Relaxed structures: P63/mmc ScTe(10-11) on F-43m BAs(110)

2 cells of ScTe(10-11) on 7 of BAs(110), with [1-210] along [1-11]; the film is strained by +1.6% and −4.7% in the plane and +1.8% along its normal. The learned potential PET-MAD placed the film on the substrate, for up to three pairs of terminations. DFT then relaxed up to 6 Å on each side of the interface, with the rest of the substrate held and the rest of the film rigid, and the same atoms of each slab alone.

The interface (98 As, 98 B, 32 Sc and 32 Te atoms), relaxed in r2SCAN+rVV10:
260
Lattice="-6.7606 4.7805 0 -10.1409 -9.5609 0 0 0 50.4" pbc="T T F"
As -10.144 -8.444 6.624
As -13.525 -3.664 6.624
As -10.144 -3.664 6.624
As -6.764 -3.664 6.624
As -10.144 1.116 6.624
As -6.764 1.116 6.624
As -3.384 1.116 6.624
B -11.834 -7.442 7.151
B -8.454 -7.442 7.151
B -11.834 -2.662 7.151
B -8.454 -2.662 7.151
B -5.073 -2.662 7.151
B -8.454 2.119 7.151
B -5.073 2.119 7.151
As -15.211 -5.95 8.465
As -11.831 -5.95 8.465
As -8.451 -5.95 8.465
B -13.522 -4.785 8.45
B -10.142 -4.785 8.45
B -6.762 -4.785 8.45
As -11.831 -1.169 8.465
As -8.451 -1.169 8.465
As -5.071 -1.169 8.465
As -1.69 -1.169 8.465
B -10.142 -0.005 8.45
B -6.762 -0.005 8.45
B -3.381 -0.005 8.45
B -6.762 4.776 8.45
As -10.138 -8.373 10.152
B -11.829 -7.178 10.168
B -8.448 -7.178 10.168
As -13.519 -3.592 10.152
As -10.138 -3.592 10.152
As -6.758 -3.592 10.152
B -11.829 -2.397 10.168
B -8.448 -2.397 10.168
B -5.068 -2.397 10.168
As -10.138 1.188 10.152
As -6.758 1.188 10.152
As -3.378 1.188 10.152
B -8.448 2.383 10.168
B -5.068 2.383 10.168
As -11.831 -5.976 11.844
As -8.451 -5.976 11.844
B -13.521 -4.78 11.844
B -10.141 -4.78 11.844
B -6.761 -4.78 11.844
As -11.831 -1.195 11.844
As -8.451 -1.195 11.844
As -5.07 -1.195 11.844
As -1.69 -1.195 11.844
B -10.141 0 11.844
B -6.761 0 11.844
B -3.38 0 11.844
B 0 0 11.844
As -5.07 3.585 11.844
As -10.141 -8.366 13.534
B -11.831 -7.171 13.534
B -8.451 -7.171 13.534
As -13.521 -3.585 13.534
As -10.141 -3.585 13.534
As -6.761 -3.585 13.534
B -11.831 -2.39 13.534
B -8.451 -2.39 13.534
B -5.07 -2.39 13.534
As -10.141 1.195 13.534
As -6.761 1.195 13.534
As -3.38 1.195 13.534
B -8.451 2.39 13.534
B -5.07 2.39 13.534
As -11.831 -5.976 15.224
As -8.451 -5.976 15.224
B -13.521 -4.78 15.224
B -10.141 -4.78 15.224
B -6.761 -4.78 15.224
As -11.831 -1.195 15.224
As -8.451 -1.195 15.224
As -5.07 -1.195 15.224
As -1.69 -1.195 15.224
B -10.141 0 15.224
B -6.761 0 15.224
B -3.38 0 15.224
B 0 0 15.224
As -5.07 3.585 15.224
As -10.141 -8.366 16.914
B -11.831 -7.171 16.914
B -8.451 -7.171 16.914
As -13.521 -3.585 16.914
As -10.141 -3.585 16.914
As -6.761 -3.585 16.914
B -11.831 -2.39 16.914
B -8.451 -2.39 16.914
B -5.07 -2.39 16.914
As -10.141 1.195 16.914
As -6.761 1.195 16.914
As -3.38 1.195 16.914
B -8.451 2.39 16.914
B -5.07 2.39 16.914
As -11.831 -5.976 18.604
As -8.451 -5.976 18.604
B -13.521 -4.78 18.604
B -10.141 -4.78 18.604
B -6.761 -4.78 18.604
As -11.831 -1.195 18.604
As -8.451 -1.195 18.604
As -5.07 -1.195 18.604
As -1.69 -1.195 18.604
B -10.141 0 18.604
B -6.761 0 18.604
B -3.38 0 18.604
B 0 0 18.604
As -5.07 3.585 18.604
As -10.141 -8.366 20.294
B -11.831 -7.171 20.294
B -8.451 -7.171 20.294
As -13.521 -3.585 20.294
As -10.141 -3.585 20.294
As -6.761 -3.585 20.294
B -11.831 -2.39 20.294
B -8.451 -2.39 20.294
B -5.07 -2.39 20.294
As -10.141 1.195 20.294
As -6.761 1.195 20.294
As -3.38 1.195 20.294
B -8.451 2.39 20.294
B -5.07 2.39 20.294
As -11.831 -5.976 21.985
As -8.451 -5.976 21.985
B -13.521 -4.78 21.985
B -10.141 -4.78 21.985
B -6.761 -4.78 21.985
As -11.831 -1.195 21.985
As -8.451 -1.195 21.985
As -5.07 -1.195 21.985
As -1.69 -1.195 21.985
B -10.141 0 21.985
B -6.761 0 21.985
B -3.38 0 21.985
B 0 0 21.985
As -5.07 3.585 21.985
As -10.141 -8.366 23.675
B -11.831 -7.171 23.675
B -8.451 -7.171 23.675
As -13.521 -3.585 23.675
As -10.141 -3.585 23.675
As -6.761 -3.585 23.675
B -11.831 -2.39 23.675
B -8.451 -2.39 23.675
B -5.07 -2.39 23.675
As -10.141 1.195 23.675
As -6.761 1.195 23.675
As -3.38 1.195 23.675
B -8.451 2.39 23.675
B -5.07 2.39 23.675
As -11.829 -5.979 25.337
As -8.452 -5.974 25.349
B -13.514 -4.793 25.336
As -11.843 -1.169 25.348
B -10.135 -4.77 25.352
B -6.777 -4.755 25.378
As -8.449 -1.171 25.376
As -5.07 -1.202 25.365
As -1.692 -1.221 25.365
B -10.147 0.002 25.382
B -6.75 0 25.378
B -3.386 -0.018 25.372
As -5.062 3.574 25.357
B -6.755 4.751 25.361
B -11.834 -7.228 26.965
B -8.436 -7.211 26.991
As -13.507 -3.597 27.009
As -10.132 -3.52 27.015
B -11.84 -2.391 27.003
B -5.082 -2.395 27.045
B -8.446 2.317 27.035
As -10.15 -8.406 27.059
As -6.794 -3.534 27.087
B -8.452 -2.32 27.09
As -10.166 1.17 27.115
As -6.726 1.18 27.099
As -3.375 1.172 27.08
B -5.051 2.404 27.056
B -10.135 -4.848 28.517
As -11.786 -6.048 28.61
As -8.428 -5.977 28.639
B -13.473 -4.771 28.631
As -11.923 -1.093 28.601
As -1.703 -1.298 28.684
As -15.197 -5.924 28.765
B -6.803 -4.655 28.79
As -5.04 -1.28 28.805
B -3.303 -0.041 28.803
B -0.073 0.041 28.84
As -8.437 -1.13 28.852
B -10.192 0.079 28.939
B -6.678 0.084 28.868
Sc -4.724 1.281 30.063
Sc -9.965 -7.435 30.3
Te -10.112 -4.109 30.637
Sc -4.112 -2.928 30.784
Te -12.804 -2.201 30.825
Sc -13.052 -5.006 30.855
Sc -10.128 -1.207 31.01
Sc -6.84 -0.885 31.042
Sc -1.577 -0.562 31.067
Sc -7.333 -4.485 31.216
Te -12.45 -7.534 31.871
Te -15.756 -4.952 31.891
Te -8.188 1.456 32.362
Te -4.474 -0.652 32.712
Te -4.959 -4.616 33.178
Te -8.307 -2.309 33.188
Te -8.867 -6.213 33.52
Te -12.288 -3.857 33.73
Sc -11.803 -6.554 34.446
Sc -15.17 -4.151 34.482
Sc -5.838 -2.429 34.802
Sc -9.255 -0.05 34.781
Te -1.105 0.319 35.011
Te -4.5 2.705 34.993
Sc -13.105 -1.484 35.132
Sc -9.668 -3.942 35.165
Sc -3.862 0.132 35.795
Sc -7.243 2.522 35.795
Te -3.38 -2.616 36.51
Te -6.761 -0.226 36.51
Te -7.245 -4.151 36.784
Te -10.625 -1.76 36.784
Te -11.111 -5.684 37.059
Te -14.491 -3.293 37.059
Sc -10.628 -8.433 37.773
Sc -14.008 -6.042 37.773
Sc -4.785 -4.38 38.377
Sc -8.165 -1.99 38.377
Te -3.355 0.81 38.472
Te -6.735 3.2 38.472
Sc -8.611 -5.819 38.706
Sc -11.991 -3.429 38.706
Sc -2.721 -1.733 39.586
Sc -6.101 0.657 39.586
Te -5.684 -2.165 40.004
Te -9.064 0.226 40.004
Te -9.5 -3.59 40.313
Te -12.881 -1.199 40.313
Te -10.051 -7.591 40.574
Te -13.431 -5.201 40.574
Sc -2.834 1.571 41.077
Sc -6.214 3.962 41.077
Sc -10.841 -5.237 42.132
Sc -7.093 -3.895 42.123
Sc -14.221 -2.846 42.132
Sc -10.473 -1.504 42.123
Te -2.082 -0.834 42.384
Te -5.463 1.556 42.384
Sc -5.018 -1.262 42.556
Sc -8.398 1.128 42.556
Te -4.461 -3.909 43.584
Te -7.842 -1.519 43.584
Te -8.584 -5.688 43.839
Te -11.965 -3.297 43.839

The strained slab of P63/mmc ScTe(10-11) alone (32 Sc and 32 Te atoms), relaxed in r2SCAN+rVV10:
64
Lattice="-6.7606 4.7805 0 -10.1409 -9.5609 0 0 0 26.88" pbc="T T F"
Te -9.98 -4.335 6.561
Te -13.342 -1.931 6.568
Sc -9.425 -7.014 7.544
Sc -12.825 -4.612 7.548
Te -12.376 -7.456 7.702
Te -15.767 -5.078 7.709
Sc -3.599 -3.239 8.019
Sc -7.109 -0.793 8.011
Sc -7.385 -4.358 8.081
Sc -10.699 -1.956 8.077
Sc -1.54 -0.366 8.95
Sc -4.89 2.022 8.956
Te -4.48 -0.81 9.464
Te -7.831 1.598 9.517
Te -8.401 -2.374 9.881
Te -11.796 0.021 9.851
Te -8.791 -6.162 10.119
Te -12.163 -3.764 10.112
Sc -11.754 -6.591 10.548
Sc -15.117 -4.206 10.544
Sc -5.876 -2.502 11.38
Sc -9.271 -0.109 11.374
Te -0.996 0.401 11.577
Te -4.379 2.789 11.584
Sc -9.7 -3.976 11.817
Sc -13.078 -1.58 11.814
Sc -3.868 0.097 12.32
Sc -7.248 2.487 12.32
Te -3.386 -2.65 13.036
Te -6.766 -0.26 13.036
Te -7.25 -4.185 13.31
Te -10.631 -1.795 13.31
Te -11.116 -5.718 13.585
Te -14.497 -3.328 13.585
Sc -10.633 -8.467 14.299
Sc -14.014 -6.077 14.299
Sc -4.79 -4.415 14.903
Sc -8.171 -2.024 14.903
Te -3.361 0.776 14.998
Te -6.741 3.166 14.998
Sc -8.617 -5.854 15.232
Sc -11.997 -3.463 15.232
Sc -2.727 -1.768 16.111
Sc -6.107 0.623 16.111
Te -5.69 -2.199 16.53
Te -9.07 0.191 16.53
Te -9.506 -3.624 16.838
Te -12.886 -1.234 16.838
Te -10.056 -7.625 17.1
Te -13.437 -5.235 17.1
Sc -2.84 1.537 17.603
Sc -6.22 3.927 17.603
Sc -7.099 -3.929 18.648
Sc -10.479 -1.539 18.648
Sc -10.846 -5.271 18.657
Sc -14.227 -2.881 18.657
Te -2.088 -0.869 18.91
Te -5.468 1.522 18.91
Sc -5.024 -1.297 19.082
Sc -8.404 1.093 19.082
Te -4.467 -3.943 20.11
Te -7.848 -1.553 20.11
Te -8.59 -5.722 20.364
Te -11.97 -3.332 20.364

The interface (98 As, 98 B, 32 Sc and 32 Te atoms), relaxed in r2SCAN+rVV10:
260
Lattice="-6.7606 4.7805 0 -10.1409 -9.5609 0 0 0 51.2" pbc="T T F"
As -10.144 -8.444 6.665
As -13.525 -3.664 6.665
As -10.144 -3.664 6.665
As -6.764 -3.664 6.665
As -10.144 1.116 6.665
As -6.764 1.116 6.665
As -3.384 1.116 6.665
B -11.834 -7.442 7.192
B -8.454 -7.442 7.192
B -11.834 -2.662 7.192
B -8.454 -2.662 7.192
B -5.073 -2.662 7.192
B -8.454 2.119 7.192
B -5.073 2.119 7.192
As -15.211 -5.95 8.507
As -11.831 -5.95 8.507
As -8.451 -5.95 8.507
B -13.522 -4.785 8.491
B -10.142 -4.785 8.491
B -6.762 -4.785 8.491
As -11.831 -1.169 8.507
As -8.451 -1.169 8.507
As -5.071 -1.169 8.507
As -1.69 -1.169 8.507
B -10.142 -0.005 8.491
B -6.762 -0.005 8.491
B -3.381 -0.005 8.491
B -6.762 4.776 8.491
As -10.138 -8.373 10.193
B -11.829 -7.178 10.21
B -8.448 -7.178 10.21
As -13.519 -3.592 10.193
As -10.138 -3.592 10.193
As -6.758 -3.592 10.193
B -11.829 -2.397 10.21
B -8.448 -2.397 10.21
B -5.068 -2.397 10.21
As -10.138 1.188 10.193
As -6.758 1.188 10.193
As -3.378 1.188 10.193
B -8.448 2.383 10.21
B -5.068 2.383 10.21
As -11.831 -5.976 11.885
As -8.451 -5.976 11.885
B -13.521 -4.78 11.885
B -10.141 -4.78 11.885
B -6.761 -4.78 11.885
As -11.831 -1.195 11.885
As -8.451 -1.195 11.885
As -5.07 -1.195 11.885
As -1.69 -1.195 11.885
B -10.141 0 11.885
B -6.761 0 11.885
B -3.38 0 11.885
B 0 0 11.885
As -5.07 3.585 11.885
As -10.141 -8.366 13.575
B -11.831 -7.171 13.575
B -8.451 -7.171 13.575
As -13.521 -3.585 13.575
As -10.141 -3.585 13.575
As -6.761 -3.585 13.575
B -11.831 -2.39 13.575
B -8.451 -2.39 13.575
B -5.07 -2.39 13.575
As -10.141 1.195 13.575
As -6.761 1.195 13.575
As -3.38 1.195 13.575
B -8.451 2.39 13.575
B -5.07 2.39 13.575
As -11.831 -5.976 15.265
As -8.451 -5.976 15.265
B -13.521 -4.78 15.265
B -10.141 -4.78 15.265
B -6.761 -4.78 15.265
As -11.831 -1.195 15.265
As -8.451 -1.195 15.265
As -5.07 -1.195 15.265
As -1.69 -1.195 15.265
B -10.141 0 15.265
B -6.761 0 15.265
B -3.38 0 15.265
B 0 0 15.265
As -5.07 3.585 15.265
As -10.141 -8.366 16.955
B -11.831 -7.171 16.955
B -8.451 -7.171 16.955
As -13.521 -3.585 16.955
As -10.141 -3.585 16.955
As -6.761 -3.585 16.955
B -11.831 -2.39 16.955
B -8.451 -2.39 16.955
B -5.07 -2.39 16.955
As -10.141 1.195 16.955
As -6.761 1.195 16.955
As -3.38 1.195 16.955
B -8.451 2.39 16.955
B -5.07 2.39 16.955
As -11.831 -5.976 18.646
As -8.451 -5.976 18.646
B -13.521 -4.78 18.646
B -10.141 -4.78 18.646
B -6.761 -4.78 18.646
As -11.831 -1.195 18.646
As -8.451 -1.195 18.646
As -5.07 -1.195 18.646
As -1.69 -1.195 18.646
B -10.141 0 18.646
B -6.761 0 18.646
B -3.38 0 18.646
B 0 0 18.646
As -5.07 3.585 18.646
As -10.141 -8.366 20.336
B -11.831 -7.171 20.336
B -8.451 -7.171 20.336
As -13.521 -3.585 20.336
As -10.141 -3.585 20.336
As -6.761 -3.585 20.336
B -11.831 -2.39 20.336
B -8.451 -2.39 20.336
B -5.07 -2.39 20.336
As -10.141 1.195 20.336
As -6.761 1.195 20.336
As -3.38 1.195 20.336
B -8.451 2.39 20.336
B -5.07 2.39 20.336
As -11.831 -5.976 22.026
As -8.451 -5.976 22.026
B -13.521 -4.78 22.026
B -10.141 -4.78 22.026
B -6.761 -4.78 22.026
As -11.831 -1.195 22.026
As -8.451 -1.195 22.026
As -5.07 -1.195 22.026
As -1.69 -1.195 22.026
B -10.141 0 22.026
B -6.761 0 22.026
B -3.38 0 22.026
B 0 0 22.026
As -5.07 3.585 22.026
As -10.141 -8.366 23.716
B -11.831 -7.171 23.716
B -8.451 -7.171 23.716
As -13.521 -3.585 23.716
As -10.141 -3.585 23.716
As -6.761 -3.585 23.716
B -11.831 -2.39 23.716
B -8.451 -2.39 23.716
B -5.07 -2.39 23.716
As -10.141 1.195 23.716
As -6.761 1.195 23.716
As -3.38 1.195 23.716
B -8.451 2.39 23.716
B -5.07 2.39 23.716
As -11.833 -5.975 25.41
As -8.455 -5.975 25.381
B -13.521 -4.797 25.381
B -10.14 -4.782 25.386
B -6.763 -4.794 25.4
As -11.824 -1.191 25.377
As -8.438 -1.191 25.401
As -5.067 -1.195 25.401
As -1.705 -1.2 25.43
B -10.127 -0.011 25.397
B -6.75 0.01 25.422
B -3.385 0.017 25.419
As -5.076 3.587 25.419
B -6.774 4.762 25.391
B -8.448 -7.216 27.005
B -11.836 -2.4 27.015
B -5.062 -2.45 27.043
As -10.156 -8.327 27.069
B -11.836 -7.139 27.124
As -13.512 -3.605 27.058
As -10.137 -3.588 27.079
As -6.776 -3.596 27.1
B -8.446 -2.407 27.065
As -10.139 1.173 27.102
As -6.742 1.224 27.131
As -3.391 1.239 27.131
B -8.449 2.371 27.136
B -5.074 2.442 27.146
B -6.704 4.579 28.459
As -8.482 -6.105 28.724
B -6.809 -4.889 28.7
B -10.125 -4.817 28.662
As -11.883 -1.275 28.732
As -5.056 -1.304 28.707
B -10.165 -0.105 28.719
B -6.713 -0.084 28.712
B -3.391 -0.014 28.69
B -13.491 -4.688 28.797
As -8.443 -1.244 28.769
As -11.856 -5.97 28.874
As -1.659 -1.184 28.87
As -15.161 -5.931 28.965
Sc -13.45 -2.87 30.309
Sc -3.532 -0.853 30.79
Te -6.137 0.731 30.801
Te -10.095 1.018 30.8
Sc -10.188 -5.26 30.872
Te -7.169 -4.225 30.956
Sc -8.182 -1.562 31.346
Te -10.809 -2.569 31.638
Te -9.945 -7.641 32.518
Te -13.35 -5.123 32.469
Sc -7.962 1.502 32.711
Sc -11.76 -0.135 32.837
Sc -12.71 -7.649 33.504
Sc -5.908 4.105 33.462
Te -2.152 -0.934 33.931
Te -5.881 -2.548 34.241
Te -5.415 1.356 34.172
Te -9.232 -0.373 34.345
Te -9.789 -4.13 34.706
Te -13.241 -1.765 34.669
Sc -9.393 -6.831 35.329
Sc -12.662 -4.51 35.31
Sc -3.436 -2.834 35.887
Sc -6.799 -0.449 35.989
Te -15.515 -4.699 36.136
Te -12.15 -7.121 36.185
Sc -7.266 -4.236 36.217
Sc -10.659 -1.884 36.29
Sc -1.44 -0.213 36.875
Sc -4.82 2.177 36.875
Te -4.338 -0.57 37.59
Te -7.719 1.82 37.59
Te -4.822 -4.495 37.864
Te -8.203 -2.105 37.864
Te -8.688 -6.028 38.14
Te -12.069 -3.638 38.14
Sc -11.586 -6.387 38.854
Sc -14.966 -3.997 38.854
Sc -5.746 -2.294 39.328
Sc -9.127 0.096 39.328
Te -0.929 0.478 39.562
Te -4.309 2.868 39.562
Sc -9.573 -3.801 39.808
Sc -12.953 -1.411 39.808
Sc -3.701 0.298 40.619
Sc -7.081 2.688 40.619
Te -3.288 -2.524 41.047
Te -6.668 -0.134 41.047
Te -7.036 -3.891 41.251
Te -10.417 -1.501 41.251
Te -11.007 -5.5 41.784
Te -14.387 -3.109 41.784
Sc -10.571 -8.333 42.177
Sc -13.951 -5.942 42.177
Sc -8.361 -5.38 43.129
Sc -4.748 -4.348 43.113
Sc -11.741 -2.99 43.129
Sc -8.129 -1.958 43.113
Te -3.112 1.137 43.427
Te -6.492 3.527 43.427
Sc -2.687 -1.71 43.633
Sc -6.067 0.681 43.633
Te -5.522 -1.997 44.645
Te -8.902 0.393 44.645

The strained slab of P63/mmc ScTe(10-11) alone (32 Sc and 32 Te atoms), relaxed in r2SCAN+rVV10:
64
Lattice="-6.7606 4.7805 0 -10.1409 -9.5609 0 0 0 26.88" pbc="T T F"
Te -3.489 -2.919 6.519
Te -6.869 -0.528 6.519
Te -7.592 -4.697 6.807
Te -10.972 -2.306 6.807
Sc -10.417 -4.948 7.804
Sc -13.797 -2.559 7.804
Te -9.976 -7.766 7.971
Te -13.357 -5.377 7.97
Sc -8.342 -2.31 8.247
Sc -4.626 -0.99 8.226
Sc -11.723 0.08 8.247
Sc -8.006 1.4 8.226
Sc -12.605 -7.78 9.247
Sc -15.985 -5.39 9.247
Te -2.029 -1.024 9.802
Te -5.41 1.366 9.802
Te -5.964 -2.646 10.052
Te -9.345 -0.256 10.051
Te -9.743 -4.053 10.36
Te -13.123 -1.663 10.36
Sc -9.32 -6.874 10.803
Sc -12.701 -4.484 10.802
Sc -3.443 -2.788 11.638
Sc -6.824 -0.398 11.638
Te -12.081 -7.034 11.867
Te -15.462 -4.644 11.867
Sc -7.248 -4.23 12.043
Sc -10.628 -1.84 12.044
Sc -1.429 -0.174 12.576
Sc -4.809 2.216 12.576
Te -4.327 -0.531 13.291
Te -7.707 1.859 13.291
Te -4.811 -4.456 13.565
Te -8.191 -2.066 13.565
Te -8.677 -5.989 13.84
Te -12.057 -3.599 13.84
Sc -11.574 -6.348 14.554
Sc -14.955 -3.958 14.554
Sc -5.735 -2.256 15.029
Sc -9.115 0.135 15.029
Te -0.917 0.516 15.263
Te -4.298 2.907 15.263
Sc -9.562 -3.762 15.509
Sc -12.942 -1.372 15.509
Sc -3.689 0.336 16.32
Sc -7.07 2.727 16.32
Te -3.276 -2.485 16.748
Te -6.656 -0.095 16.748
Te -7.025 -3.852 16.952
Te -10.405 -1.462 16.952
Te -10.995 -5.461 17.485
Te -14.376 -3.071 17.485
Sc -10.559 -8.294 17.877
Sc -13.94 -5.904 17.877
Sc -8.349 -5.341 18.83
Sc -4.737 -4.31 18.814
Sc -11.73 -2.951 18.83
Sc -8.117 -1.92 18.814
Te -3.101 1.176 19.128
Te -6.481 3.566 19.128
Sc -2.675 -1.671 19.334
Sc -6.056 0.719 19.334
Te -5.511 -1.959 20.346
Te -8.891 0.432 20.346
